Relaxed point defects in RbFe2P2 (I4/mmm)

Each is one defect in a periodic cell, named by the atoms that it adds and removes. Nearby atoms may have rearranged, and its site needn't be the most stable one. Unless it was free, the lattice is the bulk crystal's, which may come from another functional.

One interstitial S atom (Fe32P32Rb16S), relaxed in r2SCAN with the lattice free:
81
Lattice="-7.7929 -7.7929 0 -3.7417 11.5346 -0.0003 0.2319 23.1468 -14.1675" pbc="T T T"
Rb -7.531 19.213 -14.131
Rb -3.613 23.088 -14.125
Rb -7.445 26.92 -14.114
Rb -3.545 30.813 -14.127
P -5.612 17.294 -11.944
P -9.431 21.114 -11.941
P -5.576 21.147 -11.915
P -1.7 21.175 -11.935
P -9.392 24.97 -11.902
P -5.547 25.022 -11.938
P -1.671 25.051 -11.915
P -5.494 28.867 -11.902
Fe -7.594 13.432 -10.657
Fe -5.66 15.39 -10.671
Fe -7.518 17.249 -10.676
Fe -3.708 17.342 -10.671
Fe -9.475 19.205 -10.676
Fe -5.567 19.2 -10.676
Fe -1.75 19.276 -10.657
Fe -3.619 21.139 -10.69
Fe -7.523 21.157 -10.676
Fe -9.382 23.017 -10.67
Fe -5.584 23.104 -10.692
Fe -1.663 23.095 -10.69
Fe -7.447 24.974 -10.66
Fe -3.629 25.059 -10.692
Fe -5.498 26.922 -10.66
Fe -3.541 28.858 -10.67
P -7.521 19.203 -9.452
P -3.624 23.099 -9.53
P -7.637 7.629 -9.398
P -7.58 11.469 -9.428
P -3.739 11.527 -9.398
P -7.56 15.346 -9.397
P -3.72 15.402 -9.431
P -3.664 19.242 -9.397
Rb -9.308 17.416 -7.194
Rb -5.734 20.99 -7.194
Rb -5.702 9.591 -7.065
Rb -9.317 13.207 -7.131
Rb -5.649 13.436 -7.137
Rb -1.982 13.665 -7.132
Rb -5.596 17.279 -7.065
Rb -1.753 17.332 -7.137
S -7.675 3.772 -6.529
P -3.779 7.668 -4.795
P -7.576 11.466 -4.789
P -3.723 15.405 -4.789
P -7.638 7.608 -4.735
P -3.719 11.528 -4.735
P -7.581 15.342 -4.736
P -3.66 19.263 -4.736
P -7.675 3.771 -4.479
Fe -7.72 -2.021 -3.514
Fe -1.882 3.816 -3.514
Fe -3.834 5.768 -3.514
Fe -9.604 7.647 -3.527
Fe -5.678 7.613 -3.513
Fe -1.878 7.724 -3.514
Fe -7.63 9.564 -3.514
Fe -3.723 9.568 -3.513
Fe -9.488 11.431 -3.527
Fe -5.675 11.519 -3.514
Fe -7.541 13.377 -3.527
Fe -3.758 13.494 -3.527
Fe -7.684 1.812 -3.411
Fe -9.635 3.762 -3.411
Fe -5.715 3.781 -3.411
Fe -7.666 5.731 -3.411
P -5.804 -1.996 -2.251
P -1.908 1.9 -2.251
P -1.879 5.768 -2.28
P -5.678 9.568 -2.28
P -9.622 1.823 -2.217
P -5.722 1.819 -2.244
P -9.628 5.725 -2.245
P -5.727 5.719 -2.217
Rb -7.714 -0.094 -0.019
Rb -3.809 3.811 -0.019
Rb -7.636 7.639 -0.019
Rb -3.75 11.526 -0.019
